Relaxed structures from a DFT study of the Ga vacancy at the Ga core of the 90° Shockley partial in GaAs (F-43m)

They can include metastable forms and reference structures, such as a clean host or a free molecule. Learned potentials proposed many of the starting structures, and made any amorphous part.

The defect in the dipole's cell (As288Ga287, charge -3), relaxed in r2SCAN:
575
Lattice="19.6274 -19.6999 0.0151 21.968 19.6999 -0.0305 0 0 16.0337" pbc="T T T"
As 20.473 -16.83 0.019
As 15.686 -13.537 0.02
As 22.639 -13.549 0.006
Ga 18.008 -12.719 0.016
As 10.978 -10.258 0.024
As 17.969 -10.255 0.014
Ga 13.311 -9.422 0.004
Ga 20.289 -9.44 0.007
As 20.317 -6.978 0.009
Ga 22.634 -6.151 0.001
Ga 29.506 -6.191 0.002
Ga 8.598 -6.118 0.017
Ga 15.692 -6.142 0.007
As 36.234 -3.781 -0.01
As 8.506 -3.669 0.005
As 15.812 -3.682 -0.001
As 22.751 -3.691 -0.003
Ga 3.848 -2.851 0.007
Ga 18.17 -2.867 0.004
As 3.605 -0.393 0.009
As 18.502 -0.42 0.002
Ga 1.248 0.416 0.026
Ga 7.814 0.394 0.007
As 35.459 2.818 0.016
As 21.13 2.875 -0.003
As 14.355 3.008 0.009
Ga 30.604 3.602 0.043
Ga 23.467 3.708 -0.012
Ga 37.772 3.7 0.003
Ga 16.635 3.763 0.009
As 30.604 6.094 0.012
As 16.706 6.198 0.005
As 23.578 6.164 -0.005
Ga 12.126 6.991 -0.012
Ga 19 7.005 0
Ga 25.913 6.974 -0.005
Ga 32.943 6.95 0
As 12.129 9.421 -0.016
As 25.947 9.436 -0.004
As 19.021 9.452 0.002
Ga 14.426 10.218 0.015
Ga 21.323 10.273 -0.003
Ga 28.275 10.261 0.002
As 14.404 12.653 0.043
As 21.292 12.725 -0.001
As 28.249 12.725 -0.01
Ga 16.689 13.482 -0.009
Ga 23.598 13.554 -0.008
As 23.506 16.007 -0.007
Ga 18.862 16.802 -0.008
Ga 31.883 -3.009 0.153
Ga 13.871 0.628 0.309
As 32.449 -0.622 0.619
Ga 11.656 0.62 1.405
As 34.699 -0.603 1.779
As 12.251 -3.588 1.882
As 28.752 -0.467 1.896
Ga 24.307 0.424 1.929
As 10.97 2.943 1.934
As 16.999 -16.823 2.029
Ga 19.307 -15.999 2.02
As 19.177 -13.541 2.017
As 26.04 -13.502 1.992
Ga 14.473 -12.756 2.024
Ga 21.484 -12.726 2.006
As 14.464 -10.269 2.016
As 21.439 -10.265 2.009
As 28.3 -10.25 1.991
Ga 30.609 -9.5 1.998
Ga 9.818 -9.397 2.032
Ga 16.798 -9.439 2.02
Ga 23.74 -9.435 2.004
As 30.601 -7.076 1.995
As 16.832 -6.967 2.025
As 23.762 -6.98 2.003
As 9.828 -6.907 2.018
Ga 19.168 -6.154 2.014
Ga 26.067 -6.169 1.993
Ga 12.178 -6.069 1.96
As 5.04 -3.672 2.029
As 19.289 -3.691 2.019
As 26.156 -3.713 1.983
Ga 35.105 -3.019 2.007
Ga 21.626 -2.856 1.998
Ga 28.465 -2.924 1.982
Ga 14.682 -2.815 1.995
As 21.945 -0.407 1.986
Ga 17.49 0.416 2.043
Ga 39.309 0.421 1.996
As 4.247 2.863 2.006
As 17.71 2.875 2.012
As 24.629 2.871 1.981
Ga 34.16 3.556 2.009
Ga 20.013 3.707 2.008
Ga 27.013 3.657 1.984
Ga 6.495 3.755 1.957
Ga 13.209 3.833 1.987
As 27.088 6.131 1.992
As 34.102 6.063 1.999
As 13.268 6.249 2.008
As 20.123 6.163 2.006
Ga 29.439 6.939 2.023
Ga 8.693 7.02 1.957
Ga 15.572 6.997 2.011
Ga 22.435 6.99 2.003
As 15.579 9.43 2.018
As 22.471 9.447 2.004
As 29.462 9.427 2.006
Ga 17.868 10.259 2.01
Ga 24.789 10.273 2.002
As 17.829 12.704 2.012
As 24.767 12.732 2.002
Ga 20.119 13.534 2.002
Ga 27.087 13.57 2.002
As 20.013 15.985 2.001
Ga 22.299 16.822 1.988
As 22.014 19.281 1.968
Ga 32.89 -6.299 2.089
Ga 7.362 -2.796 2.057
As 15.206 -0.402 2.082
Ga 4.679 0.411 2.065
As 31.704 2.76 2.097
As 32.856 -3.877 2.179
As 7.059 -0.341 2.199
Ga 31.028 0.367 2.324
As 11.769 -0.373 3.693
Ga 11.182 -2.765 3.932
As 38.091 -0.429 3.939
Ga 27.652 0.379 3.901
As 20.444 -16.832 4.032
Ga 22.737 -16.007 4.027
As 15.677 -13.552 4.026
As 22.616 -13.552 4.018
Ga 18.001 -12.73 4.021
Ga 24.905 -12.724 4.012
As 10.981 -10.274 4.029
As 17.967 -10.266 4.02
As 24.856 -10.276 4.009
Ga 27.15 -9.474 4
Ga 13.304 -9.4 4.016
Ga 20.286 -9.448 4.014
As 20.316 -6.986 4.013
As 27.147 -7.041 3.999
As 13.322 -6.911 3.999
Ga 29.458 -6.327 3.998
Ga 22.629 -6.154 4.005
Ga 15.675 -6.115 4.031
Ga 8.677 -6.01 4.029
As 29.449 -3.915 3.972
As 22.74 -3.697 3.999
As 15.772 -3.646 4.046
As 8.701 -3.505 4.03
Ga 3.792 -2.881 4.021
Ga 25.057 -2.875 3.985
Ga 18.15 -2.85 4.026
As 3.444 -0.429 4.002
As 25.332 -0.423 3.968
Ga 1.125 0.408 4.01
Ga 20.852 0.423 4.029
Ga 35.691 0.394 3.969
As 28.146 2.814 4.01
As 35.417 2.846 4.007
As 14.281 2.873 3.972
As 21.146 2.874 4.007
As 7.569 3.005 3.995
Ga 16.573 3.691 4.011
Ga 23.485 3.7 3.994
Ga 37.757 3.683 3.995
Ga 9.846 3.81 3.953
As 16.676 6.146 4.015
As 9.84 6.24 3.952
As 23.594 6.162 4
Ga 32.944 6.931 4.012
Ga 12.129 7.024 4.009
Ga 18.974 6.974 4.01
Ga 25.93 6.982 3.997
As 12.124 9.448 4.006
As 19.003 9.428 4.013
As 25.971 9.452 4
Ga 14.434 10.204 4.03
Ga 21.305 10.257 4.008
Ga 28.304 10.296 4.007
As 21.267 12.711 4.009
As 28.309 12.779 4
Ga 16.676 13.509 4.023
Ga 23.572 13.534 4.002
As 23.46 15.986 3.998
Ga 18.84 16.819 3.997
As 36.212 -3.743 4.052
As 18.504 -0.404 4.09
Ga 14.06 0.396 4.077
Ga 30.572 3.608 4.096
As 30.593 6.095 4.052
As 14.415 12.627 4.06
Ga 31.672 -3.045 4.17
Ga 8.083 0.62 4.274
As 31.146 -0.642 4.587
Ga 10.297 0.605 5.356
As 28.869 -0.635 5.753
As 10.936 2.928 5.924
As 16.958 -16.833 6.039
Ga 19.273 -16.012 6.037
As 19.159 -13.551 6.031
As 26.035 -13.51 6.027
Ga 14.507 -12.716 6.034
Ga 21.468 -12.735 6.027
As 21.424 -10.275 6.022
As 28.298 -10.261 6.002
As 14.482 -10.242 6.02
Ga 30.599 -9.48 6.024
Ga 9.82 -9.406 6.033
Ga 16.812 -9.432 6.025
Ga 23.724 -9.448 6.014
As 30.589 -7.058 6.025
As 16.846 -6.968 6.022
As 23.74 -6.996 6.012
As 9.827 -6.915 6.031
Ga 19.178 -6.155 6.02
Ga 26.046 -6.204 6.007
Ga 12.168 -6.059 6.02
As 26.104 -3.757 5.996
As 5.003 -3.705 6.017
As 19.3 -3.696 6.02
As 12.222 -3.572 6.024
Ga 28.407 -3.033 5.961
Ga 21.637 -2.864 6.011
Ga 35.038 -2.898 6.044
Ga 7.309 -2.815 6.011
As 6.753 -0.407 6.041
As 21.959 -0.415 6.027
As 34.728 -0.445 6.017
Ga 4.473 0.397 6.038
Ga 24.287 0.429 5.998
Ga 39.221 0.404 5.986
As 4.235 2.866 6.016
As 17.686 2.867 6.021
As 24.614 2.876 6.006
Ga 6.499 3.746 6.04
Ga 13.22 3.721 5.983
Ga 20.005 3.691 6.009
Ga 26.982 3.685 5.994
Ga 34.234 3.669 6.05
As 27.078 6.15 6.008
As 34.154 6.138 6.018
As 13.252 6.169 5.997
As 20.116 6.151 6.011
Ga 8.695 7.003 5.973
Ga 15.547 6.971 6.02
Ga 22.432 6.976 6.004
Ga 29.427 6.961 6.039
As 15.567 9.411 6.035
As 22.466 9.433 6.008
As 29.457 9.44 6.019
Ga 17.856 10.248 6.017
Ga 24.784 10.255 6.004
As 17.819 12.695 6.025
As 24.751 12.711 6.002
Ga 20.104 13.54 6.01
Ga 27.068 13.545 5.998
As 19.995 15.993 6.008
Ga 22.28 16.825 6
As 21.96 19.282 5.98
Ga 32.885 -6.278 6.067
As 32.835 -3.861 6.12
Ga 14.625 -2.785 6.071
Ga 17.306 0.422 6.09
As 31.89 2.837 6.098
As 14.917 -0.333 6.23
Ga 32.398 0.427 6.345
As 10.134 -0.398 7.644
Ga 10.794 -2.769 7.92
As 25.48 -0.425 7.94
Ga 27.887 0.394 7.875
Ga 9.826 3.765 7.924
As 20.444 -16.835 8.037
Ga 22.743 -16.017 8.05
As 22.621 -13.556 8.027
As 15.679 -13.548 8.042
Ga 17.999 -12.725 8.041
Ga 24.901 -12.7 8.029
As 10.981 -10.267 8.044
As 17.965 -10.259 8.034
As 24.86 -10.256 8.019
Ga 27.16 -9.463 8.01
Ga 13.309 -9.419 8.029
Ga 20.284 -9.443 8.03
As 20.314 -6.98 8.029
As 27.163 -7.025 8.013
As 13.344 -6.94 8.009
Ga 22.63 -6.154 8.021
Ga 29.46 -6.246 8.024
Ga 8.592 -6.115 8.031
Ga 15.691 -6.141 8.03
As 29.477 -3.822 7.998
As 8.495 -3.668 8.032
As 15.809 -3.682 8.033
As 22.748 -3.693 8.018
As 36.187 -3.733 8.044
Ga 3.809 -2.866 8.035
Ga 18.168 -2.869 8.03
Ga 25.071 -2.866 8.005
As 18.491 -0.421 8.049
As 38.175 -0.429 8.023
Ga 1.129 0.404 8.034
Ga 20.823 0.42 8.017
As 28.185 2.841 7.972
As 35.435 2.804 8.039
As 7.601 2.855 8.016
As 21.128 2.87 8.019
As 14.342 2.997 8.021
Ga 23.467 3.701 8.01
Ga 37.742 3.685 8.028
Ga 16.624 3.752 8.024
As 30.603 6.094 8.038
As 9.825 6.203 7.971
As 16.699 6.189 8.025
As 23.578 6.158 8.014
Ga 32.947 6.938 8.03
Ga 12.119 6.986 7.994
Ga 18.993 6.999 8.015
Ga 25.914 6.969 8.015
As 12.125 9.417 8
As 19.014 9.445 8.019
As 25.946 9.43 8.014
Ga 14.419 10.226 8.036
Ga 21.314 10.268 8.011
Ga 28.274 10.256 8.024
As 21.275 12.72 8.01
As 28.245 12.718 8.011
Ga 16.661 13.524 8.022
Ga 23.579 13.543 8.007
As 23.473 15.994 7.997
Ga 18.825 16.817 8.015
Ga 31.742 -3 8.121
As 3.457 -0.419 8.077
Ga 7.806 0.339 8.096
Ga 35.811 0.326 8.101
Ga 30.599 3.602 8.077
As 14.389 12.662 8.069
Ga 13.84 0.617 8.312
As 32.21 -0.683 8.436
Ga 11.559 0.671 9.285
As 12.202 -3.544 9.902
As 10.955 2.973 9.915
As 16.988 -16.832 10.049
Ga 19.292 -16.007 10.046
As 19.176 -13.546 10.038
As 26.044 -13.525 10.011
Ga 14.471 -12.759 10.048
Ga 21.483 -12.731 10.035
As 14.465 -10.27 10.036
As 21.435 -10.27 10.029
As 28.306 -10.263 10.009
Ga 30.611 -9.495 10.017
Ga 9.818 -9.394 10.047
Ga 16.798 -9.44 10.04
Ga 23.734 -9.438 10.026
As 30.606 -7.072 10.013
As 16.832 -6.968 10.046
As 23.755 -6.985 10.024
As 9.82 -6.905 10.033
Ga 19.168 -6.156 10.036
Ga 26.06 -6.179 10.016
Ga 12.159 -6.037 9.977
As 5.025 -3.676 10.038
As 19.291 -3.693 10.042
As 26.146 -3.725 10.012
Ga 21.629 -2.859 10.022
Ga 28.452 -2.934 10.003
Ga 14.642 -2.818 10.017
Ga 7.306 -2.686 10.025
As 28.741 -0.481 9.957
As 21.948 -0.41 10.012
Ga 4.742 0.382 10.036
Ga 24.313 0.419 9.953
Ga 39.318 0.409 10.016
As 4.279 2.85 10.012
As 17.691 2.868 10.032
As 24.632 2.868 10.003
Ga 20.001 3.699 10.026
Ga 27.015 3.657 10.004
Ga 13.195 3.842 9.99
As 34.107 6.048 10.028
As 27.089 6.131 10.012
As 20.115 6.155 10.02
As 13.262 6.255 10.02
Ga 29.443 6.934 10.049
Ga 8.692 7.002 9.982
Ga 15.565 7.001 10.027
Ga 22.428 6.986 10.017
As 15.575 9.435 10.035
As 22.465 9.442 10.017
As 29.462 9.424 10.028
Ga 17.863 10.264 10.022
Ga 24.782 10.27 10.016
As 17.824 12.708 10.02
As 24.758 12.727 10.013
Ga 20.113 13.537 10.016
Ga 27.075 13.574 10.016
As 20.01 15.984 10.007
Ga 22.293 16.819 10.005
As 22.013 19.276 10.013
Ga 32.88 -6.228 10.102
As 32.854 -3.804 10.145
Ga 35.092 -2.832 10.057
As 15.121 -0.399 10.126
As 34.643 -0.445 10.086
Ga 17.43 0.413 10.078
As 31.726 2.731 10.108
Ga 34.185 3.53 10.056
Ga 6.558 3.723 10.077
As 7.104 -0.266 10.302
Ga 31.055 0.327 10.281
As 11.52 -0.327 11.697
Ga 27.637 0.388 11.923
Ga 35.964 0.378 11.918
Ga 9.718 3.724 11.917
As 20.463 -16.833 12.045
Ga 22.768 -16.029 12.031
As 22.632 -13.564 12.033
As 15.694 -13.542 12.045
Ga 18.012 -12.722 12.04
Ga 24.919 -12.723 12.022
As 10.978 -10.271 12.046
As 17.974 -10.261 12.038
As 24.863 -10.274 12.025
Ga 27.158 -9.475 12.014
Ga 13.299 -9.394 12.028
Ga 20.291 -9.444 12.033
As 20.32 -6.985 12.033
As 27.156 -7.041 12.018
As 13.314 -6.901 12.008
Ga 29.464 -6.316 12.012
Ga 22.632 -6.154 12.026
Ga 15.668 -6.113 12.048
Ga 8.661 -5.994 12.035
As 29.468 -3.906 11.991
As 22.745 -3.699 12.023
As 36.239 -3.739 12.029
As 8.636 -3.51 12.021
Ga 3.807 -2.857 12.034
Ga 18.139 -2.852 12.042
Ga 25.062 -2.878 12.013
Ga 11.071 -2.765 11.955
As 3.53 -0.405 12.027
As 25.329 -0.426 11.996
Ga 1.203 0.412 12.031
Ga 20.836 0.422 12.041
As 7.581 2.67 11.992
As 28.151 2.815 12.028
As 14.246 2.879 11.987
As 21.14 2.873 12.022
Ga 16.555 3.684 12.029
Ga 23.48 3.701 12.009
Ga 37.768 3.697 12.021
As 16.667 6.142 12.029
As 9.833 6.182 11.971
As 23.59 6.164 12.015
Ga 32.946 6.932 12.027
Ga 12.109 7.01 12.02
Ga 18.969 6.97 12.023
Ga 25.925 6.985 12.011
As 12.121 9.441 12.023
As 19.004 9.423 12.021
As 25.966 9.454 12.015
Ga 14.426 10.221 12.041
Ga 21.305 10.259 12.021
Ga 28.299 10.3 12.022
As 21.274 12.712 12.019
As 28.302 12.779 12.012
Ga 16.685 13.52 12.03
Ga 23.578 13.542 12.016
As 23.475 15.994 12.01
Ga 18.876 16.817 12.024
As 15.758 -3.645 12.059
As 18.482 -0.406 12.104
As 38.29 -0.428 12.053
Ga 13.91 0.412 12.091
As 35.465 2.828 12.052
Ga 30.594 3.572 12.105
As 30.602 6.073 12.073
As 14.415 12.651 12.062
Ga 31.697 -3.033 12.164
As 31.226 -0.631 12.642
As 28.905 -0.603 13.756
As 7.127 -0.261 13.843
Ga 10.697 0.639 13.754
As 34.891 -0.452 13.943
Ga 6.572 3.73 13.914
Ga 19.302 -16.004 14.05
As 19.178 -13.543 14.047
As 26.052 -13.518 14.031
Ga 14.513 -12.71 14.043
Ga 21.487 -12.732 14.035
As 21.436 -10.27 14.038
As 28.312 -10.258 14.017
As 14.483 -10.239 14.03
Ga 30.608 -9.468 14.04
Ga 9.816 -9.397 14.047
Ga 16.814 -9.429 14.039
Ga 23.735 -9.439 14.027
As 16.846 -6.967 14.035
As 23.754 -6.988 14.03
As 30.607 -7.04 14.039
As 9.817 -6.909 14.039
Ga 19.178 -6.155 14.035
Ga 26.061 -6.191 14.022
Ga 12.159 -6.061 14.031
As 5.041 -3.669 14.029
As 19.299 -3.698 14.031
As 26.137 -3.745 14.018
As 12.204 -3.571 14.017
Ga 28.442 -2.996 13.973
Ga 21.634 -2.864 14.026
Ga 35.104 -2.914 14.025
Ga 7.332 -2.697 14.036
As 21.952 -0.415 14.033
Ga 4.753 0.4 13.997
Ga 24.272 0.437 14.007
Ga 39.392 0.427 14.032
As 4.293 2.861 14.017
As 17.678 2.868 14.035
As 24.613 2.881 14.019
As 10.914 3.028 13.955
Ga 13.239 3.75 14.012
Ga 20 3.694 14.023
Ga 26.981 3.693 14.003
Ga 34.267 3.68 14.049
As 34.159 6.147 14.035
As 13.251 6.189 14.016
As 20.115 6.154 14.026
As 27.076 6.156 14.022
Ga 8.702 7.001 13.976
Ga 15.551 6.98 14.033
Ga 22.431 6.982 14.019
Ga 29.428 6.96 14.047
As 15.57 9.419 14.042
As 22.47 9.441 14.023
As 29.456 9.44 14.031
Ga 17.865 10.242 14.026
Ga 24.788 10.269 14.019
As 17.839 12.685 14.023
As 24.766 12.729 14.017
Ga 20.125 13.533 14.029
Ga 27.085 13.577 14.01
As 20.032 15.982 14.027
Ga 22.317 16.824 14.023
As 22.089 19.287 14.03
As 16.994 -16.825 14.061
Ga 32.905 -6.261 14.081
As 32.88 -3.833 14.125
Ga 14.608 -2.782 14.08
Ga 17.276 0.425 14.095
As 31.932 2.805 14.127
As 14.866 -0.323 14.222
Ga 32.628 0.416 14.348
As 10.168 -0.446 15.855
As 25.467 -0.418 15.945
Ga 27.869 0.406 15.861
Ga 35.948 0.373 15.947
Ga 22.769 -16.013 16.024
Ga 24.918 -12.688 16.02
As 24.88 -10.238 16.031
Ga 27.181 -9.434 16.018
As 27.2 -6.985 16.026
As 13.346 -6.947 16.014
As 29.564 -3.737 16.018
Ga 25.073 -2.86 16.012
Ga 10.831 -2.84 15.961
As 38.261 -0.433 16.016
Ga 20.826 0.426 16.018
As 28.185 2.848 15.981
As 7.601 2.889 16.001
Ga 9.833 3.781 16.009
As 9.83 6.216 15.992
